Relaxed structures from a DFT study of the Σ31 (651)[-111] symmetric tilt grain boundary in rock-salt TiN

They can include metastable forms and reference structures, such as a clean host or a free molecule. Learned potentials proposed many of the starting structures, and made any amorphous part.

One form of the boundary (88 N and 88 Ti atoms), relaxed in r2SCAN:
176
Lattice="7.3304 0 0 -2.4434 9.6199 0 0 0 24.5431" pbc="T T T"
N -1.24 6.217 0.213
Ti 2.434 6.204 0.2
Ti 0.013 7.915 0.486
N 3.658 7.916 0.466
Ti 0.005 0.003 0.694
N 1.231 9.612 0.706
N 1.249 1.689 0.94
Ti 4.897 1.689 0.945
Ti 2.438 3.408 1.19
N 6.123 3.407 1.203
Ti -0.012 5.141 1.514
N 3.675 5.125 1.495
N 1.212 6.831 1.835
Ti 4.912 6.83 1.816
N -1.222 8.524 2.101
Ti 2.452 8.513 2.098
Ti 2.441 0.597 2.295
N 6.124 0.596 2.297
Ti -0.01 2.308 2.536
N 3.7 2.304 2.512
N 1.23 4.045 2.796
Ti 4.886 4.065 2.824
Ti 2.499 5.762 3.125
N -1.226 5.766 3.163
Ti 0.002 7.43 3.526
N 3.665 7.454 3.487
N 1.207 9.123 3.712
Ti 4.869 9.152 3.693
N 1.241 1.214 3.895
Ti 4.893 1.166 3.889
Ti 2.486 2.929 4.069
N 6.137 2.944 4.067
Ti 0.132 4.656 4.383
N 3.671 4.707 4.456
Ti 4.845 6.471 4.814
N 1.212 6.335 4.869
N -1.244 8.028 5.209
Ti 2.364 8.046 5.211
Ti 2.425 0.092 5.33
N 6.094 0.15 5.316
N 3.681 1.873 5.399
Ti 0.01 1.956 5.432
Ti 4.912 3.495 5.529
N 1.27 3.604 5.573
Ti 2.526 5.308 5.994
N 3.611 7.002 6.627
N 1.196 0.911 6.839
N 6.065 2.564 6.836
Ti 4.807 8.775 6.756
Ti 4.845 0.89 6.853
Ti 2.383 2.564 6.873
N 1.162 8.763 6.853
Ti -0.133 6.987 7.298
N -1.262 5.31 7.62
Ti -0.042 1.881 8.246
N 1.23 3.502 8.15
Ti 4.953 3.672 8.151
N 3.671 1.892 8.283
Ti 2.435 0.145 8.375
N 6.079 0.13 8.355
N -1.28 8.06 8.508
Ti 2.365 8.059 8.461
N 1.164 6.406 8.8
Ti 4.883 6.339 8.927
Ti 0.093 4.691 9.122
N 3.684 4.68 9.306
Ti 2.478 3.005 9.608
N 6.131 2.96 9.597
N 1.225 1.215 9.803
Ti 4.852 1.218 9.793
Ti 4.882 9.09 9.923
N 1.213 9.127 9.959
Ti -0.04 7.483 10.236
N 3.617 7.458 10.189
Ti 2.425 5.778 10.428
N -1.24 5.774 10.523
N 1.217 4.064 10.863
Ti 4.92 4.055 10.926
Ti -0.012 2.321 11.137
N 3.686 2.318 11.166
Ti 2.434 0.601 11.375
N 6.115 0.601 11.362
N -1.25 8.541 11.602
Ti 2.434 8.528 11.565
N 1.205 6.845 11.854
Ti 4.851 6.855 11.865
Ti -0.006 5.141 12.143
N 3.649 5.139 12.16
Ti 2.453 3.416 12.471
N 6.127 3.403 12.485
N 1.229 1.704 12.737
Ti 4.874 1.705 12.758
N 3.656 0.008 12.977
Ti 4.882 9.617 12.966
Ti -0.01 7.93 13.217
N 3.638 7.931 13.212
N -1.236 6.213 13.475
Ti 2.449 6.212 13.462
N 1.211 4.495 13.767
Ti 4.899 4.479 13.785
Ti -0.025 2.79 14.087
N 3.675 2.789 14.106
Ti 2.435 1.107 14.37
N 6.109 1.096 14.373
N -1.237 9.024 14.569
Ti 2.446 9.022 14.566
N 1.187 7.316 14.784
Ti 4.897 7.312 14.808
Ti 0.001 5.555 15.095
N 3.657 5.575 15.068
Ti 2.388 3.858 15.396
N 6.113 3.854 15.435
N 1.222 2.165 15.758
Ti 4.885 2.19 15.797
Ti 0.018 0.468 15.965
N 3.679 0.497 15.984
N 3.646 8.405 16.166
Ti -0.006 8.454 16.16
N -1.25 6.676 16.338
Ti 2.401 6.691 16.341
N 1.216 4.913 16.728
Ti 4.755 4.964 16.655
Ti 0.042 3.149 17.085
N 3.675 3.285 17.141
Ti 2.523 1.574 17.483
N 6.131 1.592 17.48
N -1.207 9.47 17.587
Ti 2.461 9.528 17.601
N 1.206 7.747 17.67
Ti 4.877 7.664 17.703
N 3.616 6.016 17.845
Ti -0.025 6.125 17.8
Ti 2.361 4.312 18.266
N 1.275 2.617 18.899
Ti 0.08 0.845 19.027
N 3.725 0.857 19.125
N -1.178 7.056 19.108
Ti 2.504 7.056 19.145
Ti 0.042 8.73 19.125
N 3.691 8.709 19.11
Ti 5.02 2.633 19.57
N 6.149 4.309 19.891
Ti -0.066 5.948 20.423
N 3.657 6.118 20.422
Ti 4.929 7.739 20.518
N 1.216 7.728 20.555
N -1.193 9.49 20.626
Ti 2.451 9.475 20.646
Ti 2.521 1.561 20.732
N 6.167 1.56 20.779
N 3.723 3.213 21.071
Ti 0.004 3.281 21.199
Ti 4.794 4.929 21.394
N 1.203 4.94 21.578
Ti 2.409 6.615 21.879
N -1.244 6.66 21.868
Ti 0.035 8.402 22.065
N 3.662 8.405 22.074
Ti 0.004 0.53 22.194
N 3.674 0.493 22.231
Ti 4.927 2.137 22.508
N 1.27 2.162 22.461
Ti 2.462 3.842 22.7
N 6.126 3.845 22.794
N 3.67 5.556 23.135
Ti -0.033 5.565 23.197
N 1.201 7.302 23.437
Ti 4.899 7.299 23.409
N -1.228 9.019 23.633
Ti 2.452 9.019 23.647
Ti 2.452 1.092 23.836
N 6.136 1.079 23.874
Ti 0.036 2.765 24.137
N 3.682 2.775 24.125
N 1.238 4.48 24.431
Ti 4.893 4.478 24.414

One form of the boundary (88 N and 88 Ti atoms), relaxed in r2SCAN:
176
Lattice="7.3304 0 0 -2.4434 9.6199 0 0 0 24.4416" pbc="T T T"
N 0.001 5.213 0.144
Ti 3.673 5.205 0.145
Ti 1.222 6.924 0.431
N 4.878 6.918 0.453
Ti -1.218 8.615 0.718
N 2.441 8.609 0.717
N 2.468 0.683 0.932
Ti 6.117 0.677 0.913
N 0.031 2.4 1.135
Ti 3.664 2.413 1.159
N 4.896 4.135 1.448
Ti 1.222 4.16 1.463
Ti -1.21 5.846 1.792
N 2.44 5.846 1.787
N -0.016 7.537 2.091
Ti 3.671 7.5 2.137
Ti 1.224 9.203 2.337
N 4.884 9.207 2.318
Ti 1.202 1.289 2.493
N 4.909 1.3 2.501
N 2.476 3.037 2.709
Ti 6.139 3.008 2.694
N -0.019 4.787 3.1
Ti 3.727 4.767 3.171
N 4.88 6.446 3.518
Ti 1.214 6.487 3.497
Ti -1.259 8.142 3.794
N 2.42 8.138 3.774
N 2.439 0.219 3.909
Ti 6.105 0.184 3.909
N 0.015 1.933 4.016
Ti 3.649 1.986 4.048
Ti 1.322 3.708 4.193
N 4.952 3.659 4.217
Ti -1.169 5.381 4.678
N 2.421 5.37 4.704
Ti 3.51 7.074 5.208
N -0.06 7.04 5.32
Ti 1.184 0.896 5.426
N 4.866 0.927 5.437
Ti 1.173 8.782 5.417
N 4.835 8.788 5.407
N 2.399 2.587 5.471
Ti 6.046 2.576 5.473
N 4.878 3.444 6.781
Ti 1.205 3.453 6.813
N 2.407 0.088 6.931
Ti 6.095 0.07 6.944
N 0 1.83 6.889
Ti 3.637 1.876 6.854
Ti -1.325 7.916 6.988
N 2.401 7.952 6.994
Ti 1.163 6.319 7.415
N 4.827 6.296 7.364
N 0.027 4.598 7.887
Ti 3.821 4.635 7.853
N 2.458 2.866 8.216
Ti 6.133 2.916 8.214
Ti 1.198 1.101 8.391
N 4.886 1.132 8.383
Ti 1.187 9.037 8.509
N 4.87 9.034 8.519
N -0.027 7.362 8.713
Ti 3.624 7.392 8.739
Ti -1.164 5.678 9.053
N 2.426 5.696 9.071
Ti 1.263 3.974 9.522
N 4.876 3.987 9.469
Ti 3.641 2.22 9.733
N 0.021 2.227 9.757
N 2.448 0.506 9.95
Ti 6.09 0.508 9.966
Ti -1.233 8.429 10.129
N 2.424 8.444 10.148
Ti 1.215 6.756 10.389
N 4.863 6.761 10.408
Ti 3.652 5.071 10.741
N -0.01 5.057 10.753
N 2.462 3.322 11.079
Ti 6.1 3.333 11.054
Ti 1.215 1.61 11.329
N 4.896 1.611 11.317
Ti 1.231 9.516 11.525
N 4.885 9.525 11.535
N -0.019 7.833 11.776
Ti 3.655 7.836 11.786
Ti -1.233 6.127 12.051
N 2.428 6.129 12.057
Ti 1.214 4.415 12.366
N 4.886 4.407 12.365
N 0.009 2.701 12.674
Ti 3.665 2.696 12.652
N 2.446 1.011 12.938
Ti 6.105 1.005 12.938
Ti -1.23 8.943 13.134
N 2.419 8.937 13.153
Ti 1.223 7.207 13.379
N 4.856 7.22 13.356
N -0.009 5.485 13.668
Ti 3.665 5.46 13.684
N 2.447 3.774 14.008
Ti 6.097 3.774 14.013
N 4.903 2.083 14.311
Ti 1.216 2.12 14.357
N 0.003 0.413 14.538
Ti 3.663 0.417 14.558
N -0.022 8.32 14.721
Ti 3.685 8.331 14.714
Ti -1.252 6.612 14.915
N 2.411 6.583 14.93
N 4.906 4.833 15.321
Ti 1.16 4.853 15.392
Ti 3.672 3.133 15.718
N 0.007 3.174 15.739
N 2.467 1.482 15.995
Ti 6.145 1.478 16.015
Ti -1.218 9.435 16.13
N 2.448 9.401 16.13
N 4.872 7.687 16.237
Ti 1.238 7.634 16.269
Ti 3.565 5.911 16.413
N -0.065 5.961 16.438
Ti 6.056 4.239 16.899
N 2.466 4.25 16.924
Ti 1.377 2.546 17.429
N 4.947 2.58 17.541
N 0.052 0.832 17.628
Ti 3.713 0.837 17.638
Ti 3.703 8.724 17.646
Ti -1.159 7.044 17.694
N 2.488 7.033 17.692
N 0.021 8.693 17.657
N 0.008 6.176 19.001
Ti 3.681 6.167 19.034
Ti 1.25 7.744 19.075
N 4.887 7.79 19.11
N 2.486 1.668 19.215
Ti 6.212 1.704 19.209
Ti -1.208 9.549 19.165
N 2.48 9.532 19.152
N 0.06 3.324 19.585
Ti 3.723 3.301 19.636
Ti 1.066 4.984 20.074
N 4.86 5.022 20.107
Ti -1.246 6.704 20.435
N 2.429 6.754 20.436
N 0.001 8.488 20.604
Ti 3.689 8.519 20.611
N 0.016 0.586 20.74
Ti 3.7 0.583 20.729
N 4.914 2.258 20.934
Ti 1.263 2.228 20.96
N 2.461 3.924 21.292
Ti 6.05 3.942 21.274
N 0.011 5.632 21.69
Ti 3.624 5.646 21.742
Ti 1.246 7.4 21.954
N 4.866 7.393 21.978
Ti -1.203 9.112 22.187
N 2.439 9.114 22.171
N 2.463 1.176 22.369
Ti 6.12 1.19 22.35
N 0.024 2.859 22.629
Ti 3.672 2.864 22.609
Ti 1.234 4.549 22.962
N 4.897 4.563 22.974
Ti -1.213 6.287 23.274
N 2.425 6.297 23.3
N -0.01 8.009 23.538
Ti 3.672 8.01 23.55
Ti 3.656 0.104 23.746
N 0.002 0.095 23.756
Ti 1.232 1.784 24.006
N 4.905 1.787 23.996
N 2.459 3.49 24.278
Ti 6.12 3.493 24.272

One form of the boundary (88 N and 88 Ti atoms), relaxed in r2SCAN:
176
Lattice="7.3304 0 0 -2.4434 9.6199 0 0 0 24.6451" pbc="T T T"
N -1.223 5.996 0.108
Ti 2.45 6.008 0.109
Ti 0 7.696 0.384
N 3.663 7.693 0.41
N 1.212 9.39 0.634
Ti 4.885 9.378 0.669
N 1.245 1.458 0.875
Ti 4.868 1.469 0.85
Ti 2.44 3.198 1.113
N 6.148 3.183 1.086
Ti 0.072 4.921 1.392
N 3.674 4.924 1.387
N 1.216 6.635 1.768
Ti 4.894 6.618 1.827
Ti 2.411 8.311 2.031
N -1.249 8.297 2.054
N 6.118 0.364 2.249
Ti 2.433 0.314 2.278
N 3.681 2.069 2.415
Ti 0.004 2.092 2.463
Ti 4.955 3.861 2.64
N 1.224 3.848 2.739
N -1.159 5.516 3.011
Ti 2.517 5.559 3.174
Ti -0.07 7.243 3.481
N 3.615 7.261 3.454
N 1.191 8.918 3.708
N 1.202 1.006 3.836
Ti 4.894 0.999 3.799
Ti 4.868 8.864 3.765
Ti 2.468 2.71 3.883
N 6.149 2.763 3.938
N 3.678 4.359 4.053
Ti 0.068 4.574 4.259
N 1.201 6.145 4.776
Ti 2.344 7.885 5.047
Ti 2.392 0.046 5.325
N 6.073 0.035 5.303
Ti -0.071 1.742 5.335
N 3.644 1.762 5.307
Ti 4.84 3.363 5.316
N -1.282 7.859 5.363
Ti 4.899 6.113 6.06
N 3.677 4.432 6.513
N 6.084 2.665 6.708
Ti 2.454 2.775 6.745
Ti 4.833 0.916 6.798
N 1.211 1.031 6.792
N 1.181 8.861 6.867
Ti 4.852 8.91 6.889
N 3.61 7.185 7.144
Ti -0.117 7.293 7.163
N -1.254 5.566 7.543
Ti 2.524 5.447 7.668
N 1.242 3.814 7.925
Ti 4.97 3.809 7.961
Ti -0.009 2.125 8.15
N 3.668 2.068 8.184
Ti 2.406 0.363 8.368
N 6.096 0.351 8.363
Ti 2.431 8.239 8.524
N -1.242 8.294 8.561
N 1.185 6.604 8.835
Ti 4.882 6.643 8.927
Ti 0 4.916 9.084
N 3.648 4.906 9.226
N 6.136 3.169 9.531
Ti 2.447 3.144 9.562
Ti 4.86 1.443 9.749
N 1.227 1.453 9.754
Ti 4.886 9.377 9.949
N 1.212 9.363 9.953
Ti -0.01 7.68 10.2
N 3.627 7.691 10.221
N -1.23 5.979 10.494
Ti 2.419 5.984 10.559
N 1.207 4.264 10.804
Ti 4.872 4.27 10.808
Ti -0.004 2.546 11.1
N 3.683 2.531 11.122
N 6.121 0.836 11.344
Ti 2.44 0.836 11.366
N -1.24 8.768 11.589
Ti 2.441 8.764 11.572
N 1.196 7.064 11.839
Ti 4.879 7.066 11.833
Ti -0.028 5.339 12.086
N 3.644 5.346 12.111
Ti 2.437 3.612 12.431
N 6.11 3.624 12.431
N 1.224 1.927 12.733
Ti 4.887 1.924 12.707
Ti 0.002 0.242 12.992
N 3.675 0.229 12.956
Ti 0.019 8.151 13.173
N 3.642 8.162 13.197
N -1.261 6.436 13.408
Ti 2.447 6.422 13.435
N 1.213 4.696 13.71
Ti 4.815 4.698 13.715
Ti -0.007 3.001 14.149
N 3.671 2.985 14.09
Ti 2.476 1.309 14.354
N 6.135 1.323 14.376
N -1.232 9.256 14.572
Ti 2.454 9.305 14.6
N 1.206 7.551 14.737
Ti 4.883 7.528 14.786
Ti -0.068 5.759 14.963
N 3.663 5.772 15.061
N 6.046 4.104 15.333
Ti 2.37 4.061 15.496
N 1.272 2.359 15.777
Ti 4.957 2.377 15.804
N 3.696 0.701 16.031
Ti 0.019 0.756 16.087
Ti -0.007 8.621 16.122
Ti 2.418 6.91 16.206
N 3.685 8.614 16.158
N -1.262 6.857 16.261
N 1.209 5.261 16.375
Ti 4.819 5.046 16.582
N 3.686 3.475 17.098
Ti 2.543 1.735 17.369
Ti 0.047 6.257 17.638
N 1.243 7.857 17.63
N -1.186 9.585 17.626
Ti 2.495 9.574 17.648
N 6.168 1.761 17.685
Ti 4.958 7.878 17.658
Ti -0.012 3.507 18.382
N 1.21 5.187 18.835
N -1.197 6.955 19.03
Ti 2.433 6.845 19.068
N 3.676 8.589 19.115
Ti 0.054 8.704 19.121
Ti 0.035 0.71 19.211
N 3.706 0.759 19.189
Ti 5.004 2.327 19.486
N 1.277 2.435 19.466
N 6.141 4.054 19.865
Ti 2.363 4.173 19.991
N 3.645 5.805 20.247
Ti -0.083 5.811 20.284
Ti 4.896 7.495 20.473
N 1.219 7.552 20.507
N -1.209 9.269 20.685
Ti 2.481 9.257 20.69
Ti 2.456 1.38 20.846
N 6.129 1.326 20.883
N 3.702 3.016 21.157
Ti 0.005 2.977 21.25
Ti 4.887 4.703 21.407
N 1.239 4.714 21.549
N -1.249 6.451 21.853
Ti 2.44 6.476 21.884
Ti 0.027 8.177 22.072
N 3.66 8.167 22.077
Ti 0.001 0.243 22.272
N 3.675 0.257 22.276
N 1.26 1.928 22.544
Ti 4.897 1.94 22.522
N 6.116 3.641 22.816
Ti 2.468 3.636 22.881
Ti 0.015 5.35 23.13
N 3.68 5.355 23.127
N 1.204 7.089 23.445
Ti 4.891 7.073 23.423
N -1.234 8.784 23.666
Ti 2.447 8.784 23.689
Ti 2.446 0.856 23.894
N 6.127 0.852 23.912
Ti 0.008 2.554 24.155
N 3.691 2.556 24.161
N 1.243 4.274 24.434
Ti 4.915 4.281 24.409

The cleaved cell (88 N and 88 Ti atoms, net moment 0.4 μB), relaxed in r2SCAN:
176
Lattice="7.3304 0 0 -2.4434 9.6199 0 0 0 37.5431" pbc="T T F"
N 5.961 2.298 6.238
Ti 4.76 0.804 6.592
N 1.149 8.697 6.665
Ti -0.033 7.048 7.103
N -1.23 5.352 7.173
Ti 5.064 3.638 7.41
Ti -0.192 1.819 7.68
N 3.616 1.863 7.658
N 6.028 0.162 7.941
Ti 2.425 0.129 8.02
N -1.24 8.057 8.193
Ti 2.319 8.132 8.291
N 1.184 6.389 8.439
Ti 4.942 6.309 8.56
N 3.7 4.642 8.682
Ti -0.001 4.724 8.75
Ti 2.511 2.954 8.985
N 6.112 2.962 8.974
N 1.185 1.257 9.242
Ti 4.848 1.266 9.365
Ti 4.867 9.134 9.448
N 1.173 9.17 9.555
N 3.631 7.449 9.784
Ti 2.423 5.732 9.936
Ti -0.028 7.469 9.906
N -1.232 5.737 10.08
N 1.229 4.039 10.318
Ti 4.896 4.015 10.367
Ti 0 2.333 10.564
N 3.616 2.354 10.622
Ti 2.394 0.637 10.874
N 6.1 0.626 10.897
Ti 2.432 8.539 11.145
N -1.272 8.556 11.157
N 1.222 6.821 11.418
Ti 4.84 6.841 11.396
Ti -0.016 5.121 11.677
N 3.653 5.117 11.661
Ti 2.419 3.43 11.936
N 6.109 3.403 11.969
N 1.203 1.719 12.235
Ti 4.856 1.723 12.263
N 3.632 0.028 12.505
Ti 7.303 0.019 12.493
N 3.634 7.932 12.746
Ti -0.006 7.932 12.769
N -1.245 6.207 13.005
Ti 2.429 6.212 12.989
N 1.204 4.491 13.28
Ti 4.883 4.473 13.315
Ti -0.039 2.793 13.597
N 3.651 2.797 13.602
Ti 2.428 1.118 13.902
N 6.085 1.11 13.881
N -1.254 9.034 14.089
Ti 2.436 9.035 14.109
N 1.177 7.321 14.318
Ti 4.888 7.312 14.34
Ti -0.009 5.551 14.618
N 3.649 5.573 14.59
Ti 2.383 3.859 14.906
N 6.098 3.859 14.95
N 1.204 2.172 15.269
Ti 4.877 2.196 15.311
Ti 0.001 0.473 15.483
N 3.667 0.502 15.505
N 3.637 8.409 15.691
Ti -0.025 8.459 15.684
N -1.258 6.675 15.863
Ti 2.395 6.693 15.86
N 1.203 4.917 16.244
Ti 4.74 4.966 16.178
Ti 0.025 3.151 16.591
N 3.659 3.288 16.649
Ti 2.506 1.58 16.985
N 6.121 1.593 16.996
N -1.218 9.475 17.113
Ti 2.451 9.533 17.118
Ti 4.867 7.669 17.228
N 1.196 7.752 17.198
Ti -0.036 6.134 17.326
N 3.603 6.017 17.373
Ti 2.34 4.311 17.777
N 1.255 2.627 18.396
Ti 0.08 0.856 18.539
N -1.188 7.06 18.634
N 3.675 8.716 18.637
N 3.711 0.868 18.655
Ti 2.499 7.053 18.674
Ti 0.036 8.738 18.657
Ti 5 2.644 19.129
N 6.132 4.313 19.434
Ti -0.076 5.952 19.952
N 3.651 6.127 19.953
Ti 4.921 7.747 20.042
N 1.206 7.734 20.08
N -1.208 9.5 20.152
Ti 2.445 9.477 20.182
Ti 2.521 1.55 20.297
N 6.154 1.569 20.311
N 3.71 3.22 20.612
Ti -0.012 3.289 20.746
Ti 4.783 4.941 20.936
N 1.195 4.94 21.106
Ti 2.394 6.622 21.411
N -1.253 6.664 21.398
Ti 0.02 8.407 21.593
N 3.653 8.411 21.603
Ti -0.01 0.535 21.73
N 3.661 0.5 21.767
N 1.252 2.171 22.006
Ti 4.917 2.145 22.054
Ti 2.451 3.847 22.241
N 6.113 3.853 22.336
Ti -0.035 5.562 22.728
N 3.661 5.558 22.665
Ti 4.888 7.303 22.929
N 1.189 7.305 22.963
N -1.241 9.028 23.158
Ti 2.436 9.026 23.169
Ti 2.441 1.111 23.371
N 6.115 1.093 23.416
Ti 0.016 2.778 23.677
N 3.665 2.785 23.674
N 1.223 4.483 23.976
Ti 4.876 4.48 23.958
N -1.247 6.211 24.288
Ti 2.43 6.199 24.251
Ti 0.003 7.916 24.541
N 3.647 7.922 24.521
Ti 7.325 0.017 24.747
N 3.649 0.015 24.774
N 1.222 1.707 25.031
Ti 4.881 1.706 25.041
Ti 2.415 3.423 25.299
N 6.105 3.411 25.315
Ti -0.023 5.135 25.621
N 3.678 5.104 25.576
N 1.212 6.826 25.893
Ti 4.885 6.826 25.864
N -1.22 8.53 26.117
Ti 2.418 8.542 26.125
Ti 2.446 0.613 26.374
N 6.074 0.635 26.376
N 3.673 2.322 26.641
Ti -0.035 2.332 26.663
N 1.187 4.055 26.926
Ti 4.897 4.028 26.983
N -1.211 5.742 27.231
Ti 2.462 5.718 27.179
N 3.663 7.44 27.466
Ti -0.008 7.44 27.601
Ti 4.868 9.172 27.632
N 1.2 9.151 27.749
N 1.189 1.249 27.982
Ti 4.871 1.214 28.091
Ti 2.42 2.96 28.183
N 6.085 2.956 28.301
Ti 0.085 4.651 28.555
N 3.679 4.662 28.569
Ti 4.896 6.429 28.79
N 1.265 6.346 28.866
Ti 2.502 8.01 28.979
N -1.249 8.091 29.098
N 6.101 0.14 29.345
Ti 2.326 0.215 29.251
Ti -0.007 1.832 29.52
N 3.601 1.856 29.603
Ti 4.704 3.516 29.867
N 1.183 3.563 29.884
Ti 2.63 5.339 30.131
N 3.666 7.055 30.364
Ti 4.863 8.753 30.436
N 1.155 0.78 30.876
Ti 2.327 2.502 30.949
N 3.528 4 31.305
